Relaxed point defects in AsPtS (P213)

Each is one defect in a periodic cell, named by the atoms that it adds and removes. Nearby atoms may have rearranged, and its site needn't be the most stable one. Unless it was free, the lattice is the bulk crystal's, which may come from another functional.

One Pt vacancy (As16Pt15S16), relaxed in r2SCAN:
47
Lattice="5.9871 -5.9871 -5.9871 5.9871 5.9871 -5.9871 5.9871 5.9871 5.9871" pbc="T T T"
Pt 11.994 2.995 -8.976
S 9.631 -2.31 -8.318
As 11.327 0.66 -8.323
S 9.643 3.644 -8.297
As 12.664 3.698 -6.667
As 6.647 -2.336 -6.634
S 8.334 0.64 -6.631
As 6.685 3.774 -6.634
Pt 8.982 -2.989 -5.967
Pt 5.986 -0.007 -5.985
Pt 8.976 2.994 -5.996
Pt 14.95 3.054 -5.939
S 5.317 -3.619 -5.308
As 9.685 -0.679 -5.297
S 11.33 2.346 -5.347
S 5.375 2.386 -5.337
As 9.638 5.34 -5.327
As 15.748 5.34 -5.289
As 8.322 2.324 -3.675
As 14.286 2.335 -3.663
As 14.298 8.299 -3.652
S 6.659 -0.62 -3.643
S 6.667 5.317 -3.619
S 12.614 5.343 -3.641
Pt 3.032 0.042 -2.981
Pt 9.041 0.048 -3.011
Pt 6.029 3.006 -2.955
Pt 11.966 2.989 -2.993
Pt 8.985 6.007 -2.992
Pt 14.968 5.979 -2.998
Pt 12.022 8.963 -2.933
As 5.334 0.704 -2.303
S 9.664 3.656 -2.343
As 11.295 6.677 -2.289
As 11.327 0.698 -2.213
S 2.368 0.679 -0.67
As 6.691 3.684 -0.653
S 8.373 0.65 -0.613
S 8.332 6.659 -0.62
Pt 5.981 0.002 -0.002
Pt 8.993 3.032 0.042
Pt 5.989 5.986 -0.007
S 5.367 2.345 0.672
As 9.671 5.334 0.704
As 2.322 2.322 2.322
S 6.637 5.375 2.386
S 3.672 3.672 3.672
